Relaxed point defects in In3GaN4 (I-42m)

Each is one defect in a periodic cell, named by the atoms that it adds and removes. Nearby atoms may have rearranged, and its site needn't be the most stable one. Unless it was free, the lattice is the bulk crystal's, which may come from another functional.

In in place of one N atom (Ga8In25N31, charge +2), loosely relaxed in r2SCAN+rVV10:
64
Lattice="-9.7291 0 0 0 -9.7291 0 -4.8645 -4.8645 9.6799" pbc="T T T"
In -4.872 -4.858 0.009
Ga -2.44 -2.431 0.008
In -4.878 -9.75 0.053
Ga -7.253 -2.397 0.061
N -1.411 -8.507 0.986
N -8.389 -6.058 0.977
N -6.201 -8.398 1.137
N -3.536 -6.182 1.077
N -1.29 -3.563 1.114
N -3.563 -1.319 1.147
N -6.151 -3.551 1.151
N -8.406 -1.246 1.193
In -9.884 -7.151 1.896
In -4.821 -7.302 2.347
In -2.438 -9.737 2.404
In -7.3 -4.866 2.385
In -2.439 -4.865 2.368
In -9.705 -2.463 2.385
In -4.877 -2.416 2.425
In -7.289 -9.655 2.481
N -5.877 -5.913 3.615
N -10.908 -10.949 3.67
N -6.014 -10.835 3.733
N -3.76 -8.626 3.679
N -10.814 -6.073 3.676
N -8.585 -3.744 3.68
N -3.724 -3.745 3.654
In -9.29 -7.8 4.39
Ga -4.81 -9.786 4.848
In -2.561 -7.278 4.803
Ga -9.724 -4.821 4.796
Ga -4.819 -4.799 4.827
In -7.277 -2.47 4.823
In -2.477 -2.531 4.84
In -6.739 -7.195 4.984
Ga -10.005 -10.209 5.114
N -10.803 -8.583 5.908
N -8.592 -6.123 5.861
N -8.578 -10.958 6.031
N -3.68 -10.893 5.977
N -3.754 -5.968 5.971
N -10.856 -3.78 5.953
N -5.995 -3.758 5.971
N -5.828 -8.69 6.103
In -7.282 -4.902 7.249
In -9.756 -12.264 7.309
In -4.869 -12.171 7.258
In -12.187 -9.748 7.303
In -7.31 -9.724 7.259
In -4.777 -7.266 7.343
In -12.163 -4.867 7.266
In -9.723 -7.281 7.382
N -8.463 -13.392 8.512
N -13.292 -13.294 8.533
N -10.998 -11.029 8.514
N -6.179 -11.043 8.514
N -6.174 -6.197 8.532
N -13.195 -8.373 8.56
N -8.417 -8.441 8.554
N -11.039 -6.142 8.562
Ga -12.149 -12.153 9.623
Ga -7.364 -12.182 9.564
In -4.888 -9.645 9.559
In -4.852 -4.899 9.644

In in place of one N atom (Ga8In25N31, charge +4), loosely relaxed in r2SCAN+rVV10:
64
Lattice="-9.7291 0 0 0 -9.7291 0 -4.8645 -4.8645 9.6799" pbc="T T T"
N -6.063 -8.367 1.03
N -8.37 -6.056 1.02
N -3.528 -6.171 1.115
N -1.327 -3.572 1.119
N -6.172 -3.528 1.115
N -3.57 -1.332 1.126
N -1.212 -8.48 1.244
N -8.474 -1.205 1.243
In -6.791 -9.871 2.217
In -9.89 -6.777 2.19
In -2.595 -9.742 2.423
In -4.83 -7.252 2.402
In -7.253 -4.835 2.399
In -2.507 -4.816 2.406
In -9.737 -2.592 2.418
In -4.825 -2.504 2.409
In -9.386 -9.371 2.81
N -10.827 -10.83 3.696
N -3.779 -8.592 3.716
N -5.988 -5.991 3.675
N -10.931 -5.932 3.744
N -8.587 -3.782 3.713
N -3.739 -3.738 3.73
N -5.93 -10.933 3.753
In -2.461 -7.308 4.834
In -7.31 -2.463 4.84
Ga -4.857 -9.738 4.869
In -7.243 -7.243 4.863
Ga -9.739 -4.856 4.862
Ga -4.87 -4.867 4.852
In -2.482 -2.484 4.911
Ga -10.012 -10.016 5.303
N -6.04 -8.628 5.948
N -8.634 -6.045 5.946
N -3.72 -10.839 5.998
N -10.923 -8.581 6.043
N -3.737 -5.994 5.954
N -10.834 -3.722 5.995
N -5.996 -3.742 5.959
N -8.588 -10.933 6.053
In -4.878 -12.169 7.238
In -4.89 -7.279 7.198
In -12.165 -4.878 7.237
In -7.284 -4.896 7.2
In -7.304 -9.733 7.295
In -9.736 -7.3 7.3
In -9.722 -12.24 7.368
In -12.226 -9.724 7.36
N -13.285 -13.289 8.512
N -8.332 -13.334 8.547
N -11.022 -11.027 8.541
N -6.142 -11.041 8.547
N -8.429 -8.43 8.548
N -13.311 -8.321 8.537
N -6.187 -6.191 8.511
N -11.04 -6.14 8.551
In -4.876 -4.877 9.515
Ga -12.167 -12.163 9.632
In -4.886 -9.638 9.575
In -9.649 -4.89 9.594
Ga -7.272 -12.155 9.668
In -9.728 -9.727 9.665
Ga -12.153 -7.266 9.672
Ga -7.301 -7.299 9.659

In in place of one N atom (Ga8In25N31, charge -2), loosely relaxed in r2SCAN+rVV10:
64
Lattice="-9.7291 0 0 0 -9.7291 0 -4.8645 -4.8645 9.6799" pbc="T T T"
In -9.724 -9.735 0.042
N -6.036 -8.435 0.944
N -8.434 -6.127 1.043
N -8.43 -1.431 1.009
N -1.39 -8.435 1.061
N -3.579 -6.156 1.12
N -6.151 -3.597 1.108
N -1.323 -3.543 1.129
N -3.553 -1.335 1.1
In -7.091 -9.888 2.114
In -9.869 -7.167 2.246
In -2.457 -9.743 2.406
In -4.907 -7.313 2.385
In -7.319 -4.88 2.395
In -2.456 -4.85 2.396
In -4.824 -2.494 2.383
In -9.735 -2.401 2.423
N -5.877 -5.865 3.636
N -11.057 -11.02 3.707
N -5.914 -10.928 3.668
N -3.757 -8.598 3.671
N -10.9 -5.955 3.708
N -3.724 -3.754 3.676
N -8.614 -3.737 3.678
In -8.495 -8.696 3.819
In -7.319 -12.134 4.794
Ga -4.867 -9.735 4.82
In -2.461 -7.301 4.82
Ga -9.735 -4.849 4.841
Ga -4.819 -4.809 4.831
In -2.534 -2.534 4.9
Ga -10.114 -9.944 5.018
In -7.062 -7.007 4.993
N -5.995 -3.712 5.941
N -8.674 -10.935 6.01
N -3.79 -10.9 5.981
N -5.883 -8.597 6.041
N -3.746 -5.976 5.971
N -10.896 -3.77 5.994
N -11.071 -8.637 6.095
N -8.607 -5.848 6.073
In -9.717 -7.339 7.147
In -7.323 -9.714 7.172
In -9.765 -12.231 7.294
In -4.912 -12.169 7.282
In -12.293 -9.806 7.334
In -4.81 -7.277 7.309
In -12.167 -4.902 7.287
In -7.244 -4.793 7.298
N -13.313 -13.307 8.537
N -8.418 -13.287 8.533
N -11.048 -11.048 8.532
N -6.22 -11.013 8.517
N -8.429 -8.427 8.494
N -11.014 -6.238 8.5
N -6.158 -6.157 8.542
N -13.322 -8.459 8.567
Ga -7.357 -12.136 9.643
In -9.726 -9.741 9.626
In -4.931 -9.699 9.649
Ga -12.131 -7.386 9.619
Ga -7.297 -7.307 9.638
In -9.653 -4.944 9.567
Ga -12.164 -12.18 9.655

In in place of one N atom (Ga8In25N31, charge +3, atomic moments summing to 0.7 μB), loosely relaxed in r2SCAN+rVV10:
64
Lattice="-9.7291 0 0 0 -9.7291 0 -4.8645 -4.8645 9.6799" pbc="T T T"
In -4.868 -4.866 0.013
Ga -2.44 -2.435 0.013
In -4.876 -9.751 0.052
Ga -7.255 -2.405 0.051
N -1.401 -8.513 1.003
N -8.379 -6.06 0.983
N -6.2 -8.401 1.136
N -3.532 -6.189 1.086
N -6.151 -3.554 1.145
N -1.288 -3.57 1.118
N -3.56 -1.318 1.147
N -8.415 -1.263 1.181
In -9.908 -7.111 1.865
In -4.824 -7.307 2.347
In -7.28 -9.687 2.445
In -2.443 -9.743 2.41
In -7.298 -4.859 2.386
In -2.442 -4.865 2.367
In -9.709 -2.466 2.387
In -4.875 -2.42 2.418
N -5.875 -5.908 3.607
N -10.902 -10.942 3.671
N -6.019 -10.84 3.727
N -3.764 -8.628 3.679
N -10.797 -6.1 3.685
N -8.586 -3.747 3.683
N -3.714 -3.743 3.655
In -9.308 -7.754 4.403
Ga -4.823 -9.784 4.845
In -2.576 -7.289 4.813
Ga -9.719 -4.814 4.804
Ga -4.816 -4.794 4.824
In -7.279 -2.47 4.826
In -2.474 -2.519 4.842
In -6.738 -7.148 5.001
Ga -9.988 -10.193 5.1
N -10.798 -8.577 5.907
N -8.594 -6.126 5.871
N -8.577 -10.954 6.031
N -3.689 -10.889 5.976
N -3.757 -5.969 5.972
N -10.856 -3.781 5.955
N -5.995 -3.76 5.97
N -5.859 -8.679 6.082
In -9.751 -12.264 7.307
In -4.868 -12.174 7.259
In -12.179 -9.755 7.296
In -7.311 -9.729 7.268
In -4.782 -7.272 7.34
In -12.163 -4.869 7.267
In -7.279 -4.895 7.259
In -9.725 -7.286 7.401
N -8.459 -13.388 8.516
N -13.293 -13.298 8.534
N -10.994 -11.034 8.514
N -6.171 -11.044 8.521
N -13.197 -8.38 8.546
N -6.175 -6.202 8.532
N -8.415 -8.447 8.561
N -11.041 -6.14 8.564
Ga -12.146 -12.159 9.619
Ga -7.359 -12.184 9.571
In -4.881 -9.639 9.557
In -4.852 -4.905 9.641

In in place of one N atom (Ga8In25N31, charge -1, atomic moments summing to 0.7 μB), loosely relaxed in r2SCAN+rVV10:
64
Lattice="-9.7291 0 0 0 -9.7291 0 -4.8645 -4.8645 9.6799" pbc="T T T"
In -0.012 -9.726 0.023
N -6.089 -8.443 0.994
N -8.425 -6.111 1.041
N -8.463 -1.451 0.971
N -1.36 -8.416 1.09
N -3.592 -6.16 1.128
N -6.149 -3.58 1.099
N -1.325 -3.555 1.119
N -3.542 -1.328 1.105
In -7.117 -9.972 2.076
In -9.807 -7.164 2.273
In -2.456 -9.724 2.4
In -4.912 -7.312 2.395
In -7.312 -4.855 2.383
In -2.449 -4.866 2.391
In -4.812 -2.492 2.377
In -9.744 -2.417 2.406
N -5.915 -5.883 3.646
N -11.031 -10.994 3.701
N -5.919 -10.919 3.66
N -3.754 -8.593 3.672
N -10.884 -5.96 3.707
N -3.729 -3.769 3.668
N -8.615 -3.728 3.674
In -8.457 -8.756 3.856
Ga -4.871 -9.723 4.811
In -2.458 -7.295 4.812
Ga -9.747 -4.828 4.839
Ga -4.828 -4.822 4.83
In -7.308 -2.415 4.791
In -2.549 -2.527 4.878
In -7.119 -6.96 5.03
Ga -10.105 -10.052 5.084
N -5.991 -3.713 5.945
N -8.656 -10.96 6.036
N -3.786 -10.884 5.967
N -10.999 -8.639 6.041
N -5.916 -8.586 6.01
N -3.743 -5.982 5.964
N -10.909 -3.747 5.984
N -8.63 -5.811 6.093
In -7.316 -9.709 7.188
In -9.713 -7.318 7.172
In -9.768 -12.256 7.32
In -4.904 -12.158 7.276
In -12.263 -9.8 7.304
In -4.822 -7.282 7.29
In -12.176 -4.892 7.277
In -7.245 -4.775 7.317
N -13.314 -13.301 8.536
N -11.047 -11.047 8.53
N -6.218 -11.015 8.519
N -13.307 -8.464 8.526
N -8.433 -8.426 8.496
N -11.02 -6.218 8.5
N -6.162 -6.161 8.532
N -8.418 -13.286 8.571
In -9.727 -9.739 9.629
In -4.92 -9.698 9.634
Ga -12.134 -7.39 9.593
Ga -7.296 -7.307 9.637
In -9.666 -4.936 9.595
Ga -12.173 -12.173 9.654
Ga -7.344 -12.127 9.667
